Relaxed structures: Im-3m Mo(110) on C2/m Al2O3(100)

12 cells of Mo(110) on 5 of Al2O3(100), with [001] along [011]; the film is strained by +0.7% and −3.9% in the plane and +1.3% along its normal. The learned potential PET-MAD placed the film on the substrate, for up to three pairs of terminations. DFT then relaxed up to 6 Å on each side of the interface, with the rest of the substrate held and the rest of the film rigid, and the same atoms of each slab alone.

The interface (Al80Mo72O120), relaxed in r2SCAN+rVV10:
272
Lattice="2.9028 5.6097 0 -11.6114 5.6097 0 0 0 48" pbc="T T F"
O -1.451 1.139 6.78
O -7.258 4.311 6.805
O -4.355 4.311 6.805
O -1.452 4.311 6.805
O 1.451 4.311 6.805
O -10.16 6.749 6.78
O -7.257 6.749 6.78
O -4.354 6.749 6.78
O -1.451 6.749 6.78
O -7.258 9.92 6.805
Al -8.708 5.534 7.039
Al -5.805 5.534 7.039
Al -2.902 5.534 7.039
Al 0 5.534 7.039
Al -8.708 11.144 7.039
Al -4.354 2.719 7.618
Al -1.451 2.719 7.618
Al -10.159 8.329 7.618
Al -7.256 8.329 7.618
Al -4.354 8.329 7.618
O -2.902 2.703 8.633
O 0.001 2.703 8.633
O -8.708 8.312 8.633
O -5.805 8.312 8.633
O -2.902 8.312 8.633
O -8.708 5.559 8.857
O -5.805 5.559 8.857
O -2.902 5.559 8.857
O 0.001 5.559 8.857
O -8.708 11.168 8.857
Al -10.159 5.522 9.824
Al -7.256 5.522 9.824
Al -4.354 5.522 9.824
Al -1.451 5.522 9.824
Al 1.452 5.522 9.824
Al -2.902 2.798 10.515
Al 0.001 2.798 10.515
Al -8.708 8.408 10.515
Al -5.805 8.408 10.515
Al -2.902 8.408 10.515
O -7.256 3.965 10.608
O -4.354 3.965 10.608
O -1.451 3.965 10.608
O 1.452 3.965 10.608
O -7.256 9.575 10.608
O -1.451 1.454 10.713
O -10.159 7.064 10.713
O -7.256 7.064 10.713
O -4.353 7.064 10.713
O -1.451 7.064 10.713
O -2.903 2.636 12.461
O 0 2.636 12.461
O -8.709 8.245 12.461
O -5.806 8.245 12.461
O -2.903 8.245 12.461
O 0 0.106 12.589
Al -1.451 1.284 12.631
O -8.709 5.715 12.589
O -5.806 5.715 12.589
O -2.903 5.715 12.589
O 0 5.715 12.589
Al -10.16 6.894 12.631
Al -7.257 6.894 12.631
Al -4.354 6.894 12.631
Al -1.451 6.894 12.631
Al -5.806 4.162 13.399
Al -2.903 4.162 13.399
Al 0 4.162 13.399
Al -8.709 9.772 13.399
Al -5.806 9.772 13.399
O -7.257 4.113 14.381
O -4.354 4.113 14.381
O -1.451 4.113 14.381
O 1.451 4.113 14.381
O -7.257 9.722 14.381
O -1.451 1.406 14.49
O -10.16 7.016 14.49
O -7.257 7.016 14.49
O -4.354 7.016 14.49
O -1.451 7.016 14.49
Al 0 1.357 15.472
Al -8.709 6.966 15.472
Al -5.806 6.966 15.472
Al -2.903 6.966 15.472
Al 0 6.966 15.472
Al -7.257 4.235 16.24
Al -4.354 4.235 16.24
Al -1.451 4.235 16.24
Al 1.451 4.235 16.24
Al -7.257 9.845 16.24
O -8.709 5.413 16.282
O -5.806 5.413 16.282
O -2.903 5.413 16.282
O 0 5.413 16.282
O -8.709 11.023 16.282
O -5.806 2.883 16.41
O -2.903 2.883 16.41
O 0 2.883 16.41
O -8.709 8.493 16.41
O -5.806 8.493 16.41
O -7.257 4.061 18.163
O -4.354 4.061 18.163
O -1.451 4.061 18.163
O 1.451 4.061 18.163
O -7.257 9.671 18.163
O -1.451 1.531 18.291
Al -2.903 2.709 18.333
Al 0 2.709 18.333
O -10.16 7.141 18.291
O -7.257 7.141 18.291
O -4.354 7.141 18.291
O -1.451 7.141 18.291
Al -8.709 8.319 18.333
Al -5.806 8.319 18.333
Al -2.903 8.319 18.333
Al -10.16 5.587 19.101
Al -7.257 5.587 19.101
Al -4.354 5.587 19.101
Al -1.451 5.587 19.101
Al 1.451 5.587 19.101
O -8.709 5.538 20.083
O -5.806 5.538 20.083
O -2.903 5.538 20.083
O 0 5.538 20.083
O -8.709 11.148 20.083
O -5.806 2.831 20.192
O -2.903 2.831 20.192
O 0 2.831 20.192
O -8.709 8.441 20.192
O -5.806 8.441 20.192
Al -4.354 2.782 21.173
Al -1.451 2.782 21.173
Al -10.16 8.391 21.173
Al -7.257 8.391 21.173
Al -4.354 8.392 21.173
Al 0 0.05 21.941
Al -8.709 5.66 21.941
Al -5.806 5.66 21.941
Al -2.903 5.66 21.941
Al 0 5.66 21.941
O -1.451 1.228 21.983
O -10.16 6.838 21.983
O -7.257 6.838 21.983
O -4.354 6.838 21.983
O -1.451 6.838 21.983
O -7.257 4.308 22.111
O -4.354 4.308 22.111
O -1.451 4.308 22.111
O 1.451 4.308 22.111
O -7.257 9.918 22.111
O -8.709 5.487 23.876
O -5.809 5.477 23.874
O -2.904 5.478 23.864
O 0.001 5.488 23.863
O -8.707 11.101 23.871
O -5.811 2.947 23.988
O -2.905 2.952 23.971
O 0.003 2.963 23.974
Al -7.261 4.127 24.05
Al -4.359 4.124 24.035
Al -1.453 4.129 24.028
Al 1.456 4.135 24.036
O -8.702 8.572 23.995
O -5.805 8.56 23.996
Al -7.251 9.744 24.05
Al -2.904 1.407 24.79
Al -0.005 1.418 24.792
Al -8.711 7.02 24.81
Al -5.803 7.006 24.81
Al -2.9 7.003 24.797
O -1.456 1.402 25.776
O -4.346 6.941 25.78
O -10.172 7.018 25.777
O -7.256 6.973 25.784
O -1.447 6.966 25.777
O -7.266 4.209 25.924
O -4.358 4.194 25.898
O -1.454 4.235 25.885
O 1.452 4.278 25.894
O -7.244 9.871 25.919
Al -5.806 4.143 26.897
Al -8.708 4.21 26.932
Al -2.902 4.178 26.874
Al -0.002 4.252 26.871
Al -8.708 9.89 26.889
Al -1.453 1.441 27.643
Al -4.36 6.934 27.644
Al -7.264 7.012 27.645
Al -1.452 6.976 27.646
Al -10.16 7.088 27.641
O -2.968 2.642 27.74
O -0.075 2.727 27.743
O -5.828 8.209 27.723
O -2.948 8.178 27.727
O -8.756 8.329 27.7
O 0.039 0.233 27.752
O -5.747 5.676 27.766
O -2.826 5.688 27.774
O -8.687 5.8 27.766
O 0.062 5.778 27.76
Mo 0.246 0.579 30.132
Mo -3.464 2.682 30.111
Mo -0.828 3.03 30.122
Mo -2.136 5.419 30.113
Mo 0.501 5.77 30.111
Mo -3.204 7.873 30.134
Mo -4.767 5.014 30.176
Mo -8.659 6.689 30.21
Mo -5.909 7.387 30.209
Mo -9.812 9.051 30.199
Mo -7.375 4.496 30.339
Mo -7.196 9.572 30.349
Mo -1.611 1.644 32.328
Mo -2.796 4.004 32.329
Mo -0.168 4.449 32.334
Mo -1.349 6.809 32.328
Mo 1.034 2.105 32.362
Mo -5.424 3.54 32.383
Mo 2.463 4.914 32.389
Mo -9.376 5.397 32.413
Mo -6.665 5.882 32.407
Mo -3.993 6.348 32.356
Mo -7.902 8.182 32.411
Mo -5.192 8.668 32.409
Mo 0.312 0.717 34.631
Mo -3.518 2.593 34.616
Mo -0.88 3.055 34.613
Mo 1.772 3.519 34.63
Mo -7.398 4.472 34.643
Mo -4.731 4.935 34.626
Mo -2.081 5.399 34.612
Mo 0.558 5.862 34.617
Mo -8.63 6.791 34.647
Mo -5.939 7.274 34.646
Mo -3.272 7.738 34.629
Mo -7.171 9.592 34.644
Mo -1.601 1.655 36.898
Mo 1.06 2.123 36.898
Mo -5.472 3.525 36.898
Mo -2.811 3.993 36.898
Mo -0.15 4.46 36.898
Mo 2.511 4.928 36.898
Mo -9.342 5.395 36.898
Mo -6.681 5.863 36.898
Mo -4.02 6.33 36.898
Mo -1.359 6.798 36.898
Mo -7.891 8.2 36.898
Mo -5.23 8.668 36.898
Mo 0.334 0.72 39.146
Mo -3.537 2.59 39.146
Mo -0.876 3.057 39.146
Mo 1.785 3.525 39.146
Mo -7.407 4.46 39.146
Mo -4.747 4.927 39.146
Mo -2.085 5.395 39.146
Mo 0.575 5.862 39.146
Mo -8.617 6.797 39.146
Mo -5.956 7.264 39.146
Mo -3.295 7.732 39.146
Mo -7.165 9.602 39.146
Mo -1.604 1.657 41.323
Mo 1.057 2.125 41.323
Mo -5.474 3.527 41.323
Mo -2.813 3.995 41.323
Mo -0.152 4.462 41.323
Mo 2.509 4.93 41.323
Mo -9.345 5.397 41.323
Mo -6.684 5.865 41.323
Mo -4.023 6.332 41.323
Mo -1.362 6.8 41.323
Mo -7.893 8.202 41.323
Mo -5.232 8.669 41.323

The strained slab of Im-3m Mo(110) alone (Mo72), relaxed in r2SCAN+rVV10:
72
Lattice="2.9028 5.6097 0 -11.6114 5.6097 0 0 0 25.6" pbc="T T F"
Mo 0.333 0.719 7.228
Mo -3.538 2.589 7.228
Mo -0.876 3.057 7.228
Mo 1.784 3.524 7.228
Mo -7.407 4.459 7.228
Mo -4.746 4.927 7.228
Mo -2.086 5.394 7.228
Mo 0.576 5.862 7.228
Mo -8.617 6.797 7.228
Mo -5.956 7.264 7.228
Mo -3.295 7.731 7.228
Mo -7.166 9.601 7.228
Mo -1.601 1.656 9.393
Mo 1.06 2.124 9.393
Mo -5.472 3.526 9.393
Mo -2.811 3.993 9.393
Mo -0.15 4.461 9.393
Mo 2.511 4.929 9.393
Mo -9.342 5.396 9.393
Mo -6.681 5.863 9.393
Mo -4.021 6.331 9.393
Mo -1.359 6.798 9.393
Mo -7.891 8.201 9.393
Mo -5.23 8.668 9.393
Mo 0.334 0.721 11.652
Mo -3.536 2.591 11.652
Mo -0.875 3.058 11.652
Mo 1.785 3.526 11.652
Mo -7.407 4.46 11.652
Mo -4.746 4.928 11.652
Mo -2.085 5.395 11.652
Mo 0.576 5.863 11.652
Mo -8.616 6.798 11.652
Mo -5.955 7.265 11.652
Mo -3.295 7.733 11.652
Mo -7.165 9.603 11.652
Mo -1.601 1.656 13.922
Mo 1.06 2.123 13.922
Mo -5.471 3.526 13.922
Mo -2.81 3.993 13.922
Mo -0.149 4.461 13.922
Mo 2.512 4.928 13.922
Mo -9.342 5.396 13.922
Mo -6.681 5.863 13.922
Mo -4.02 6.331 13.922
Mo -1.359 6.798 13.922
Mo -7.89 8.2 13.922
Mo -5.229 8.668 13.922
Mo 0.334 0.72 16.17
Mo -3.536 2.59 16.17
Mo -0.875 3.058 16.17
Mo 1.785 3.525 16.17
Mo -7.407 4.46 16.17
Mo -4.746 4.927 16.17
Mo -2.085 5.395 16.17
Mo 0.576 5.862 16.17
Mo -8.616 6.797 16.17
Mo -5.955 7.265 16.17
Mo -3.295 7.732 16.17
Mo -7.165 9.602 16.17
Mo -1.603 1.658 18.348
Mo 1.058 2.125 18.348
Mo -5.474 3.527 18.348
Mo -2.813 3.995 18.348
Mo -0.152 4.462 18.348
Mo 2.509 4.93 18.348
Mo -9.344 5.397 18.348
Mo -6.683 5.865 18.348
Mo -4.022 6.332 18.348
Mo -1.361 6.8 18.348
Mo -7.893 8.202 18.348
Mo -5.232 8.67 18.348
